Relaxed point defects in Ca3In2O6 (Pmc21)

Each is one defect in a periodic cell, named by the atoms that it adds and removes. Nearby atoms may have rearranged, and its site needn't be the most stable one. Unless it was free, the lattice is the bulk crystal's, which may come from another functional.

Pd in place of one In atom (Ca36In23O72Pd, charge -2, atomic moments summing to 1 μB), loosely relaxed in r2SCAN:
132
Lattice="9.6607 0 0 0 10.9157 0 0 0 16.5935" pbc="T T T"
Ca 3.232 1.186 0.002
Ca 6.433 1.187 0.002
Ca 0 1.256 0.053
O 1.693 2.675 0.824
O 4.832 2.729 0.831
O 7.97 2.673 0.825
O 0.002 8.141 0.925
O 6.439 8.143 0.94
O 3.227 8.15 0.924
Pd 0.005 4.113 1.434
In 3.199 4.164 1.452
In 6.468 4.163 1.451
In 1.611 9.527 1.532
In 4.832 9.53 1.535
In 8.054 9.527 1.532
O 1.684 5.595 1.972
O 4.835 5.56 1.977
O 7.99 5.591 1.968
O 0.002 10.906 2.318
O 3.229 10.909 2.321
O 6.433 10.909 2.321
Ca 1.579 1.711 3.082
Ca 4.83 1.658 3.097
Ca 8.082 1.71 3.082
Ca 0.006 6.702 3.112
Ca 3.226 6.839 3.191
Ca 6.446 6.844 3.181
O 3.228 3.213 3.434
O 6.432 3.213 3.433
O 1.614 8.61 3.516
O 4.829 8.63 3.534
O 8.051 8.611 3.517
O 0 2.73 4.184
In 0 9.815 4.483
In 3.22 9.839 4.509
In 6.441 9.84 4.507
O 8.037 5.784 4.847
O 1.603 5.782 4.85
O 4.82 5.785 4.857
O 1.637 0.31 4.978
O 4.83 0.344 4.995
O 8.023 0.31 4.977
In 3.213 4.35 5.189
In 6.432 4.352 5.187
In 9.651 4.409 5.356
O 4.827 3.21 6.196
Ca -0.001 1.505 6.291
O 1.721 3.254 6.322
O 7.93 3.255 6.319
O 3.22 8.736 6.287
O 6.436 8.738 6.285
O 9.658 8.731 6.27
Ca 3.214 1.423 6.535
Ca 6.444 1.423 6.534
Ca 1.61 7.2 6.678
Ca 4.828 7.199 6.684
Ca 8.043 7.2 6.676
O 9.656 5.751 7.648
O 3.223 5.826 7.747
O 6.433 5.826 7.746
O 1.615 0.453 7.943
O 8.045 0.453 7.941
O 4.83 0.434 7.967
Ca 1.618 4.216 8.348
Ca 4.827 4.214 8.291
Ca 8.036 4.215 8.347
Ca 3.21 9.733 8.312
Ca 6.449 9.732 8.311
Ca -0.001 9.778 8.266
O 1.59 8.193 9.129
O 4.828 8.207 9.131
O 8.069 8.193 9.129
O 3.227 2.785 9.314
O 6.43 2.787 9.315
O 9.659 2.812 9.352
In 1.599 1.378 9.838
In 8.057 1.378 9.836
In 3.221 6.75 9.756
In 6.433 6.751 9.755
In 9.659 6.76 9.775
In 4.83 1.378 9.856
O 4.827 5.349 10.284
O 1.598 5.377 10.286
O 8.057 5.379 10.285
O 3.214 10.887 10.621
O 6.445 10.886 10.619
O 9.658 10.878 10.608
Ca 1.596 9.229 11.433
Ca 8.063 9.228 11.432
Ca 4.83 9.254 11.406
Ca 3.219 4.06 11.519
Ca 6.439 4.061 11.517
Ca 9.659 4.073 11.526
O 3.229 7.702 11.7
O 6.43 7.702 11.699
O 1.606 2.254 11.836
O 8.051 2.253 11.835
O 0 7.656 11.777
O 4.828 2.258 11.851
In 3.213 1.064 12.835
In 6.444 1.064 12.832
In 9.66 1.074 12.843
O 1.684 5.089 13.073
O 4.833 5.12 13.125
O 7.981 5.09 13.071
O 1.603 10.566 13.299
O 4.828 10.56 13.295
O 8.056 10.566 13.297
In 3.224 6.551 13.469
In 6.442 6.551 13.469
In 0.003 6.484 13.58
O 7.994 7.747 14.449
O 1.673 7.746 14.451
O 4.834 7.698 14.468
O 0.001 2.2 14.587
O 3.214 2.196 14.571
O 6.45 2.195 14.57
Ca 0.002 9.472 14.87
Ca 3.22 9.47 14.868
Ca 6.446 9.476 14.853
Ca 4.833 3.724 14.977
Ca 1.593 3.757 15.014
Ca 8.071 3.757 15.012
O 0.001 5.442 15.455
O 3.229 5.122 15.987
O 6.438 5.123 15.986
O 1.605 10.499 16.247
O 4.835 10.478 16.241
O 8.058 10.496 16.246
Ca 1.589 6.666 16.57
Ca 4.834 6.69 16.58
Ca 8.078 6.668 16.568

Pd in place of one In atom (Ca36In23O72Pd, atomic moments summing to 1 μB), relaxed in r2SCAN:
132
Lattice="9.6607 0 0 0 10.9157 0 0 0 16.5935" pbc="T T T"
Ca 0 1.193 0.004
Ca 3.214 1.191 0.013
Ca 6.437 1.187 0.023
O 1.605 2.729 0.839
O 4.827 2.73 0.836
O 8.049 2.732 0.83
O 3.214 8.141 0.982
O 6.438 8.144 0.975
O 9.659 8.143 0.973
In 3.217 4.176 1.462
In 6.436 4.178 1.452
In 9.657 4.176 1.462
In 1.607 9.546 1.559
In 4.825 9.542 1.553
In 8.052 9.542 1.558
O 1.605 5.575 1.989
O 4.829 5.575 1.988
O 8.045 5.574 1.986
O 0.003 0.029 2.336
O 3.216 0.028 2.337
O 6.439 0.024 2.328
Ca 1.611 1.676 3.139
Ca 4.83 1.68 3.118
Ca 8.054 1.677 3.115
Ca 3.215 6.868 3.202
Ca 6.438 6.865 3.206
Ca 9.659 6.864 3.204
O 0.001 3.234 3.426
O 3.221 3.235 3.426
O 6.444 3.231 3.417
O 4.826 8.658 3.549
O 1.607 8.664 3.557
O 8.055 8.656 3.551
In 6.44 9.863 4.533
In -0.001 9.864 4.558
In 3.221 9.868 4.552
O 1.621 5.813 4.843
O 4.842 5.807 4.842
O 8.063 5.806 4.843
O 4.834 0.37 5.009
O 8.049 0.37 5.008
O 1.612 0.37 5.056
In 0.014 4.382 5.188
In 3.23 4.385 5.186
In 6.453 4.378 5.174
O 1.621 3.228 6.179
O 4.847 3.23 6.175
O 8.061 3.228 6.184
O 6.45 8.74 6.283
O 0.013 8.77 6.328
O 3.223 8.76 6.311
Ca 6.452 1.433 6.55
Ca 0.003 1.45 6.585
Ca 3.24 1.464 6.584
Ca 1.617 7.206 6.706
Ca 4.835 7.212 6.689
Ca 8.068 7.21 6.695
O 0.016 5.781 7.719
O 3.233 5.795 7.714
O 6.466 5.805 7.719
O 4.841 0.427 7.954
O 8.051 0.427 7.959
O 1.617 0.505 8.036
Ca 1.638 4.165 8.312
Ca 4.863 4.23 8.279
Ca 8.069 4.211 8.291
Ca 6.445 9.718 8.314
Ca 3.215 9.75 8.342
Ca 0.004 9.749 8.372
O 1.614 8.183 9.135
O 4.831 8.187 9.139
O 8.054 8.174 9.144
O 3.285 2.807 9.235
O 0.049 2.703 9.263
O 6.468 2.772 9.267
In 3.224 6.732 9.748
In 4.825 1.388 9.833
In 0.011 6.727 9.755
In 6.45 6.731 9.754
Pd 1.615 1.362 9.874
In 8.062 1.351 9.856
O 1.617 5.329 10.281
O 4.841 5.341 10.28
O 8.066 5.323 10.284
O 3.175 0.018 10.59
O 6.414 10.883 10.628
O 9.586 10.835 10.662
Ca 4.827 9.22 11.405
Ca 8.027 9.208 11.433
Ca 1.59 9.258 11.392
Ca 0.013 4.027 11.495
Ca 3.231 4.025 11.456
Ca 6.451 4.048 11.499
O 3.204 7.691 11.708
O 6.419 7.662 11.725
O 9.659 7.676 11.717
O 1.604 2.216 11.754
O 4.829 2.257 11.836
O 8.046 2.256 11.837
In 3.21 1.045 12.812
In 6.427 1.046 12.825
In 9.642 1.02 12.803
O 1.601 5.089 13.126
O 4.82 5.105 13.133
O 8.04 5.105 13.137
O 1.603 10.54 13.3
O 4.808 10.54 13.285
O 8.025 10.535 13.314
In 3.212 6.53 13.455
In 6.429 6.525 13.494
In 9.654 6.526 13.471
O 0.008 2.169 14.544
O 1.606 7.67 14.473
O 4.82 7.685 14.476
O 8.046 7.684 14.476
O 3.203 2.171 14.559
O 6.433 2.163 14.582
Ca 3.212 9.472 14.839
Ca 6.436 9.474 14.855
Ca 9.657 9.467 14.854
Ca 1.606 3.718 14.992
Ca 4.822 3.708 14.976
Ca 8.047 3.703 14.977
O 3.217 5.107 16.024
O 6.435 5.118 16.002
O 9.655 5.113 16.013
O 1.607 10.478 16.254
O 4.823 10.48 16.252
O 8.05 10.48 16.258
Ca 1.608 6.699 16.591
Ca 4.824 6.699 16.59
Ca 8.047 6.699 16.591

Pd in place of one In atom (Ca36In23O72Pd, charge +2, atomic moments summing to 0.9 μB), relaxed in r2SCAN:
132
Lattice="9.6607 0 0 0 10.9157 0 0 0 16.5935" pbc="T T T"
Ca 0 1.196 0.042
Ca 3.211 1.202 0.048
Ca 6.451 1.203 0.048
Ca 1.614 6.729 0.007
Ca 8.047 6.73 0.007
O 4.83 2.741 0.835
O 1.572 2.754 0.904
O 8.088 2.753 0.905
O 3.227 8.149 0.984
O 6.433 8.149 0.984
O 0 8.16 0.969
In 0 4.216 1.477
In 3.227 4.185 1.454
In 6.434 4.185 1.453
In 4.83 9.559 1.549
In 1.603 9.55 1.566
In 8.057 9.55 1.566
O 1.614 5.581 1.994
O 4.83 5.592 1.969
O 8.047 5.581 1.993
O 0 0.043 2.368
O 3.206 0.034 2.351
O 6.454 0.034 2.351
Ca 4.83 1.665 3.117
Ca 3.24 6.898 3.138
Ca 6.42 6.897 3.138
Ca 1.592 1.716 3.174
Ca 8.068 1.716 3.174
Ca -0.001 6.801 3.26
O 3.227 3.229 3.405
O 6.431 3.23 3.404
O 4.83 8.66 3.537
O 0.001 3.392 3.648
O 1.611 8.627 3.556
O 8.049 8.627 3.556
In -0.001 9.848 4.521
In 3.217 9.861 4.517
In 6.443 9.862 4.517
O 1.518 5.707 4.841
O 8.142 5.705 4.841
O 4.83 5.803 4.819
O 1.609 0.355 5.017
O 4.83 0.355 5.018
O 8.051 0.355 5.017
In 3.228 4.366 5.147
In 6.432 4.366 5.148
Pd 0.001 4.452 5.397
O 1.558 3.249 6.1
O 8.103 3.249 6.1
O 4.831 3.216 6.16
O 3.213 8.728 6.274
O 6.448 8.727 6.273
O 9.66 8.701 6.269
Ca 0 1.445 6.512
Ca 3.231 1.408 6.547
Ca 6.43 1.41 6.549
Ca 1.615 7.179 6.653
Ca 4.83 7.194 6.675
Ca 8.044 7.178 6.652
O 9.659 5.471 7.185
O 3.205 5.778 7.678
O 6.456 5.779 7.679
O 1.612 0.43 7.94
O 4.831 0.409 7.947
O 8.048 0.43 7.941
Ca 1.616 4.167 8.261
Ca 4.83 4.198 8.271
Ca 8.043 4.167 8.262
Ca -0.001 9.727 8.284
Ca 3.212 9.714 8.316
Ca 6.448 9.713 8.315
O 1.563 8.124 9.095
O 8.096 8.125 9.097
O 4.83 8.164 9.095
O -0.001 2.764 9.248
O 3.219 2.763 9.239
O 6.44 2.763 9.238
In 3.222 6.727 9.719
In 6.437 6.727 9.72
In 1.608 1.365 9.834
In 4.829 1.365 9.835
In 8.051 1.365 9.834
In 9.66 6.823 9.956
O 1.551 5.361 10.203
O 8.106 5.362 10.204
O 4.829 5.333 10.254
O 3.219 10.883 10.611
O 6.439 10.884 10.611
O 9.66 10.883 10.616
Ca 4.83 9.23 11.408
Ca 1.62 9.277 11.436
Ca 8.04 9.276 11.437
Ca -0.001 4.036 11.49
Ca 3.22 4.059 11.488
Ca 6.439 4.059 11.488
O 3.203 7.679 11.668
O 6.455 7.679 11.669
O 1.611 2.265 11.827
O 4.829 2.274 11.826
O 8.047 2.265 11.827
O 0.001 7.756 11.834
In 3.223 1.064 12.821
In 6.436 1.064 12.821
In 9.659 1.063 12.826
O 1.612 5.122 13.103
O 4.83 5.125 13.123
O 8.049 5.122 13.103
O 1.612 10.575 13.313
O 4.829 10.566 13.291
O 8.047 10.576 13.314
In 3.22 6.564 13.449
In 6.442 6.563 13.45
In 0.001 6.524 13.554
O 4.832 7.709 14.45
O 1.63 7.695 14.488
O 8.034 7.695 14.488
O -0.001 2.194 14.586
O 3.212 2.184 14.587
O 6.447 2.184 14.587
Ca 0.001 9.488 14.859
Ca 3.22 9.502 14.861
Ca 6.442 9.502 14.86
Ca 4.83 3.737 14.985
Ca 1.611 3.752 14.977
Ca 8.049 3.752 14.977
O 3.215 5.115 16.02
O 6.445 5.115 16.02
O 0 5.158 15.979
O 1.61 10.498 16.271
O 4.831 10.511 16.265
O 8.051 10.497 16.271
Ca 4.83 6.716 16.562

Ta in place of one In atom (Ca36In23O72Ta, charge +2), loosely relaxed in r2SCAN:
132
Lattice="9.6607 0 0 0 10.9157 0 0 0 16.5935" pbc="T T T"
Ca 3.224 1.156 0.038
Ca 6.439 1.156 0.039
O 4.831 2.699 0.86
O 1.463 2.79 0.903
O 8.2 2.792 0.904
O 0 8.105 1.003
O 3.209 8.093 1.016
O 6.452 8.092 1.017
Ta 0.002 4.172 1.47
In 3.258 4.163 1.479
In 6.403 4.163 1.48
In 1.61 9.535 1.565
In 4.831 9.53 1.564
In 8.051 9.535 1.565
O 1.436 5.457 1.962
O 8.228 5.457 1.961
O 4.83 5.588 2.014
O 0.001 0.038 2.334
O 3.214 0.044 2.326
O 6.448 0.044 2.326
Ca 4.832 1.677 3.145
Ca 1.61 1.666 3.153
Ca 8.052 1.665 3.153
O 0 3.338 3.312
Ca 0 6.928 3.277
Ca 3.241 6.898 3.254
Ca 6.416 6.9 3.256
O 3.204 3.254 3.403
O 6.461 3.255 3.404
O 4.829 8.665 3.547
O 1.615 8.666 3.552
O 8.045 8.666 3.552
In 0 9.881 4.555
In 3.221 9.879 4.552
In 6.44 9.879 4.552
O 1.618 5.819 4.789
O 4.831 5.816 4.832
O 8.045 5.818 4.788
O 1.607 0.38 5.018
O 4.831 0.375 5.015
O 8.055 0.38 5.019
In 0.002 4.43 5.232
In 3.225 4.391 5.202
In 6.438 4.392 5.202
O 1.597 3.234 6.14
O 8.068 3.235 6.139
O 4.832 3.228 6.16
O 0.001 8.726 6.272
O 3.223 8.739 6.278
O 6.439 8.739 6.278
Ca 0.001 1.444 6.597
Ca 3.223 1.444 6.577
Ca 6.441 1.445 6.578
Ca 1.619 7.205 6.687
Ca 4.831 7.206 6.701
Ca 8.043 7.205 6.686
O 0.001 5.76 7.645
O 3.22 5.773 7.68
O 6.443 5.774 7.681
O 1.614 0.432 7.962
O 4.833 0.435 7.959
O 8.051 0.432 7.961
Ca 1.614 4.207 8.288
Ca 4.831 4.21 8.291
Ca 8.048 4.206 8.288
Ca 0.002 9.719 8.301
Ca 3.224 9.724 8.309
Ca 6.44 9.724 8.309
O 1.612 8.168 9.103
O 4.832 8.172 9.118
O 8.051 8.168 9.103
O 0.001 2.771 9.259
O 3.221 2.775 9.267
O 6.441 2.776 9.267
In 0 6.736 9.715
In 3.22 6.737 9.736
In 6.442 6.737 9.736
In 8.049 1.378 9.849
In 1.613 1.378 9.85
In 4.831 1.376 9.85
O 1.604 5.348 10.272
O 4.83 5.347 10.279
O 8.057 5.348 10.272
O 0 10.907 10.632
O 3.222 10.902 10.63
O 6.439 10.902 10.631
Ca 1.616 9.268 11.383
Ca 4.831 9.253 11.397
Ca 8.046 9.269 11.383
Ca 0 4.042 11.474
Ca 3.221 4.049 11.476
Ca 6.44 4.049 11.476
O 0 7.72 11.667
O 3.215 7.699 11.703
O 6.447 7.699 11.703
O 1.612 2.271 11.852
O 4.83 2.271 11.854
O 8.047 2.27 11.852
In 0.001 1.055 12.825
In 3.22 1.061 12.834
In 6.439 1.061 12.834
O 1.599 5.126 13.153
O 4.831 5.115 13.16
O 8.064 5.126 13.154
O 1.61 10.548 13.308
O 8.05 10.549 13.307
O 4.83 10.554 13.309
In 0.001 6.581 13.387
In 3.224 6.553 13.441
In 6.439 6.552 13.441
O 1.602 7.666 14.489
O 4.833 7.68 14.485
O 8.063 7.666 14.489
O 0 2.169 14.596
O 3.216 2.158 14.62
O 6.446 2.158 14.62
Ca 0.001 9.474 14.824
Ca 3.223 9.484 14.822
Ca 6.441 9.485 14.821
Ca 1.62 3.692 14.949
Ca 8.042 3.692 14.949
Ca 4.831 3.696 14.984
O 3.197 5.063 16.109
O 6.465 5.062 16.111
O 0.002 4.974 16.221
O 1.618 10.458 16.265
O 4.832 10.462 16.272
O 8.045 10.458 16.265
Ca 0.001 1.133 16.591
Ca 1.618 6.71 16.586
Ca 4.831 6.694 16.59
Ca 8.044 6.71 16.586

Ta in place of one In atom (Ca36In23O72Ta), loosely relaxed in r2SCAN:
132
Lattice="9.6607 0 0 0 10.9157 0 0 0 16.5935" pbc="T T T"
Ca 0.003 1.2 0.018
Ca 3.217 1.209 0.024
Ca 6.456 1.212 0.041
Ca 8.045 6.725 0.007
O 4.824 2.747 0.792
O 1.578 2.756 0.858
O 8.105 2.76 0.863
O 3.227 8.17 0.945
O 0.009 8.167 0.96
O 6.443 8.153 0.975
In 0.006 4.213 1.442
In 3.234 4.188 1.431
In 6.438 4.18 1.454
In 4.839 9.558 1.548
In 1.614 9.565 1.552
In 8.054 9.559 1.561
O 1.612 5.577 1.948
O 4.836 5.588 1.959
O 8.059 5.58 1.968
O 0.002 0.047 2.341
O 3.207 0.038 2.328
O 6.464 0.041 2.333
Ca 1.595 1.69 3.138
Ca 4.828 1.657 3.111
Ca 8.079 1.727 3.171
Ca 0.036 6.88 3.155
Ca 3.209 6.882 3.161
Ca 6.418 6.852 3.206
O 3.214 3.203 3.348
O 6.424 3.189 3.351
O 8.051 8.641 3.541
O 1.613 8.653 3.543
O 4.837 8.675 3.52
O 0.043 3.383 3.6
In 3.23 9.842 4.537
In 9.655 9.833 4.543
In 6.447 9.861 4.538
O 8.461 5.783 4.747
O 1.554 5.69 4.797
O 4.51 5.962 4.778
O 1.605 0.34 5.004
O 4.838 0.346 5.012
O 8.058 0.357 5.015
In 3.237 4.323 5.115
In 6.298 4.412 5.181
Ta 0.025 4.423 5.311
O 1.57 3.225 6.119
O 8.408 3.181 6.141
O 4.588 3.104 6.244
O 0.001 8.698 6.298
O 6.459 8.701 6.267
O 3.217 8.761 6.314
Ca 0.035 1.359 6.568
Ca 3.2 1.362 6.562
Ca 6.42 1.487 6.556
Ca 8.043 7.129 6.616
Ca 1.641 7.165 6.608
Ca 4.826 7.184 6.678
O 0.036 5.447 7.171
O 3.2 5.826 7.759
O 6.461 5.923 7.879
O 1.613 0.403 7.999
O 4.841 0.403 7.969
O 8.045 0.418 7.959
Ca 8.032 4.209 8.237
Ca 1.638 4.167 8.274
Ca 4.842 4.241 8.255
Ca 3.219 9.705 8.35
Ca 6.45 9.7 8.298
Ca 9.659 9.698 8.317
O 1.565 8.139 9.15
O 6.445 2.771 9.224
O 4.82 8.223 9.182
O 8.114 8.17 9.179
O 0.003 2.772 9.279
O 3.224 2.776 9.302
In 4.834 1.377 9.841
In 8.054 1.375 9.84
In 3.232 6.736 9.753
In 6.436 6.763 9.809
In 1.611 1.374 9.869
In 0.002 6.817 9.967
O 1.554 5.36 10.234
O 8.126 5.352 10.245
O 4.819 5.326 10.305
O 0.002 10.896 10.649
O 6.446 10.902 10.639
O 3.221 10.898 10.651
Ca 4.831 9.246 11.426
Ca 1.62 9.269 11.449
Ca 8.048 9.28 11.446
Ca 0.002 4.036 11.498
Ca 3.224 4.055 11.494
Ca 6.443 4.062 11.49
O 3.211 7.686 11.712
O 6.455 7.7 11.744
O 4.84 2.276 11.839
O 8.047 2.271 11.835
O 1.611 2.271 11.854
O 0.003 7.75 11.86
In 0.001 1.07 12.843
In 3.227 1.069 12.838
In 6.44 1.072 12.838
O 1.62 5.123 13.113
O 4.84 5.124 13.142
O 8.048 5.12 13.119
O 1.614 10.569 13.325
O 4.832 10.565 13.313
O 8.052 10.573 13.326
In 6.446 6.548 13.502
In 3.229 6.55 13.478
In 0.004 6.511 13.575
O 1.633 7.704 14.488
O 4.835 7.71 14.475
O 8.042 7.702 14.502
O 0.004 2.198 14.587
O 3.221 2.188 14.588
O 6.453 2.182 14.596
Ca 0.005 9.486 14.854
Ca 3.227 9.495 14.87
Ca 6.447 9.503 14.862
Ca 1.619 3.732 14.966
Ca 4.838 3.717 14.986
Ca 8.052 3.731 14.975
O 0.005 5.179 15.94
O 3.223 5.133 15.993
O 6.451 5.128 16.004
O 1.613 10.503 16.256
O 4.84 10.512 16.263
O 8.056 10.497 16.263
Ca 1.626 6.73 16.579
Ca 4.838 6.713 16.578

Ta in place of one In atom (Ca36In23O72Ta, charge +1, atomic moments summing to 0.7 μB), loosely relaxed in r2SCAN:
132
Lattice="9.6607 0 0 0 10.9157 0 0 0 16.5935" pbc="T T T"
Ca 0.001 1.205 0.023
Ca 3.213 1.213 0.034
Ca 6.448 1.213 0.035
O 4.831 2.744 0.837
O 1.573 2.759 0.89
O 8.09 2.759 0.89
O 0 8.162 0.971
O 3.225 8.16 0.969
O 6.437 8.16 0.97
In 0.001 4.222 1.442
In 3.227 4.191 1.449
In 6.435 4.192 1.449
In 1.609 9.562 1.561
In 4.83 9.563 1.552
In 8.053 9.562 1.561
O 1.607 5.587 1.976
O 4.831 5.597 1.973
O 8.055 5.587 1.975
O 3.206 0.043 2.346
O 6.455 0.043 2.347
O 0 0.048 2.359
Ca 4.831 1.673 3.12
Ca 1.592 1.712 3.157
Ca 8.071 1.712 3.158
Ca 0.001 6.874 3.176
Ca 3.233 6.883 3.168
Ca 6.429 6.884 3.167
O 3.221 3.231 3.401
O 6.44 3.231 3.4
O 1.611 8.643 3.547
O 8.049 8.643 3.548
O 4.83 8.665 3.531
O 0.003 3.397 3.63
In 0 9.846 4.538
In 3.219 9.857 4.533
In 6.441 9.858 4.534
O 1.475 5.703 4.809
O 8.187 5.701 4.808
O 4.831 5.847 4.807
O 1.607 0.361 5.019
O 4.829 0.355 5.02
O 8.054 0.36 5.019
In 3.267 4.367 5.163
In 6.394 4.365 5.161
Ta 0.001 4.425 5.323
O 1.502 3.235 6.117
O 8.164 3.234 6.116
O 4.831 3.175 6.19
O 0 8.699 6.286
O 3.208 8.717 6.28
O 6.454 8.718 6.281
Ca 0 1.386 6.564
Ca 3.224 1.412 6.562
Ca 6.437 1.413 6.562
Ca 1.616 7.167 6.646
Ca 8.044 7.166 6.645
Ca 4.831 7.196 6.682
O -0.001 5.428 7.159
O 3.204 5.781 7.705
O 6.458 5.783 7.708
O 1.615 0.408 7.963
O 4.832 0.399 7.957
O 8.049 0.408 7.963
Ca 1.62 4.161 8.273
Ca 4.831 4.198 8.278
Ca 8.041 4.162 8.274
Ca 0 9.7 8.308
Ca 3.214 9.7 8.315
Ca 6.448 9.7 8.316
O 1.564 8.113 9.108
O 8.098 8.115 9.111
O 4.83 8.166 9.114
O 3.22 2.751 9.246
O 6.442 2.75 9.245
O 0 2.749 9.26
In 3.225 6.722 9.731
In 6.436 6.722 9.732
In 4.83 1.354 9.844
In 1.61 1.352 9.852
In 8.051 1.352 9.852
In 0 6.807 9.958
O 1.553 5.347 10.218
O 8.107 5.347 10.22
O 4.83 5.321 10.27
O 0 10.87 10.628
O 3.22 10.874 10.624
O 6.441 10.874 10.624
Ca 4.831 9.23 11.415
Ca 1.62 9.266 11.45
Ca 0 4.029 11.504
Ca 3.22 4.051 11.498
Ca 6.44 4.051 11.499
Ca 8.041 9.265 11.451
O 3.207 7.673 11.68
O 6.452 7.673 11.681
O 1.612 2.261 11.834
O 4.83 2.267 11.829
O 8.047 2.261 11.834
O 0.002 7.74 11.839
In 3.225 1.068 12.845
In 6.436 1.068 12.846
In 0 1.069 12.851
O 1.617 5.12 13.103
O 4.831 5.122 13.125
O 8.046 5.12 13.103
O 1.612 10.569 13.32
O 4.83 10.559 13.3
O 8.049 10.569 13.32
In 3.222 6.557 13.46
In 6.441 6.556 13.461
In 0.001 6.512 13.568
O 1.63 7.7 14.483
O 4.832 7.707 14.456
O 8.034 7.701 14.482
O 0.001 2.204 14.589
O 3.217 2.19 14.592
O 6.444 2.19 14.592
Ca 0.001 9.487 14.86
Ca 3.222 9.498 14.87
Ca 6.441 9.498 14.87
Ca 1.616 3.738 14.968
Ca 4.831 3.727 14.982
Ca 8.046 3.737 14.969
O 0 5.176 15.949
O 3.218 5.122 16.016
O 6.445 5.122 16.015
O 1.61 10.502 16.265
O 4.831 10.514 16.265
O 8.053 10.502 16.265
Ca 1.622 6.729 16.59
Ca 4.831 6.712 16.57
Ca 8.04 6.729 16.589

Nb in place of one In atom (Ca36In23NbO72, charge +2), loosely relaxed in r2SCAN:
132
Lattice="9.6607 0 0 0 10.9157 0 0 0 16.5935" pbc="T T T"
Ca 0.002 1.14 0.006
Ca 3.22 1.158 0.039
Ca 6.444 1.158 0.04
Ca 1.619 6.711 0.004
Ca 4.832 6.695 0.005
Ca 8.044 6.711 0.004
O 4.832 2.695 0.859
O 1.48 2.786 0.902
O 8.183 2.787 0.902
O 0.001 8.105 1.005
O 3.21 8.096 1.016
O 6.452 8.096 1.017
Nb 0.003 4.184 1.479
In 3.268 4.161 1.476
In 6.395 4.162 1.476
In 1.609 9.535 1.564
In 4.831 9.53 1.561
In 8.053 9.535 1.565
O 1.447 5.46 1.972
O 8.218 5.46 1.971
O 4.831 5.587 2.014
O 0.001 0.039 2.334
O 3.214 0.042 2.328
O 6.448 0.042 2.329
Ca 1.609 1.667 3.149
Ca 4.832 1.677 3.142
Ca 8.054 1.667 3.15
Ca 3.239 6.898 3.248
Ca 6.42 6.898 3.248
O 0.001 3.336 3.325
Ca 0 6.934 3.277
O 3.204 3.256 3.402
O 6.46 3.256 3.402
O 4.83 8.665 3.547
O 1.615 8.669 3.552
O 8.045 8.669 3.552
In 0 9.883 4.555
In 3.22 9.878 4.553
In 6.441 9.878 4.553
O 1.616 5.818 4.787
O 4.831 5.821 4.829
O 8.045 5.818 4.786
O 1.607 0.382 5.018
O 4.83 0.375 5.013
O 8.054 0.382 5.018
In 0.001 4.435 5.25
In 3.228 4.395 5.2
In 6.435 4.394 5.2
O 1.603 3.236 6.142
O 8.061 3.236 6.143
O 4.832 3.226 6.159
O 0 8.727 6.271
O 3.223 8.74 6.279
O 6.438 8.739 6.278
Ca 0.001 1.448 6.592
Ca 3.223 1.441 6.577
Ca 6.44 1.441 6.577
Ca 1.619 7.206 6.683
Ca 4.83 7.205 6.7
Ca 8.042 7.206 6.683
O 0.001 5.754 7.633
O 3.218 5.775 7.68
O 6.444 5.775 7.68
O 1.612 0.435 7.961
O 4.832 0.436 7.96
O 8.052 0.434 7.961
Ca 1.615 4.205 8.288
Ca 4.831 4.211 8.289
Ca 8.046 4.206 8.289
Ca 0.001 9.722 8.3
Ca 3.222 9.726 8.309
Ca 6.441 9.726 8.308
O 1.609 8.166 9.1
O 4.831 8.173 9.117
O 8.052 8.166 9.1
O 0 2.773 9.26
O 3.221 2.776 9.268
O 6.44 2.776 9.268
In 0 6.734 9.716
In 3.22 6.736 9.735
In 6.44 6.736 9.736
In 1.612 1.378 9.851
In 4.83 1.377 9.852
In 8.049 1.378 9.851
O 1.603 5.347 10.27
O 4.83 5.346 10.278
O 8.056 5.347 10.27
O 0 10.905 10.63
O 3.221 10.901 10.629
O 6.439 10.9 10.629
Ca 1.615 9.264 11.386
Ca 4.831 9.252 11.398
Ca 8.047 9.264 11.385
Ca 0 4.044 11.476
Ca 3.221 4.049 11.476
Ca 6.439 4.049 11.476
O 0 7.718 11.667
O 3.215 7.699 11.699
O 6.446 7.7 11.699
O 1.611 2.272 11.852
O 4.83 2.27 11.855
O 8.048 2.272 11.852
In -0.001 1.054 12.824
In 3.22 1.06 12.832
In 6.44 1.06 12.832
O 1.602 5.125 13.156
O 4.832 5.116 13.161
O 8.062 5.125 13.157
O 1.61 10.547 13.307
O 8.05 10.547 13.307
O 4.83 10.553 13.31
In 0.002 6.58 13.386
In 3.224 6.558 13.436
In 6.441 6.558 13.436
O 1.602 7.661 14.493
O 4.833 7.674 14.488
O 8.064 7.661 14.494
O 0.001 2.164 14.598
O 3.216 2.155 14.617
O 6.446 2.155 14.618
Ca 0.002 9.472 14.821
Ca 3.222 9.48 14.82
Ca 6.442 9.48 14.819
Ca 1.619 3.685 14.951
Ca 4.831 3.69 14.984
Ca 8.045 3.685 14.952
O 3.197 5.063 16.106
O 6.466 5.063 16.107
O 0.002 4.981 16.213
O 1.616 10.457 16.263
O 4.832 10.462 16.268
O 8.048 10.457 16.263
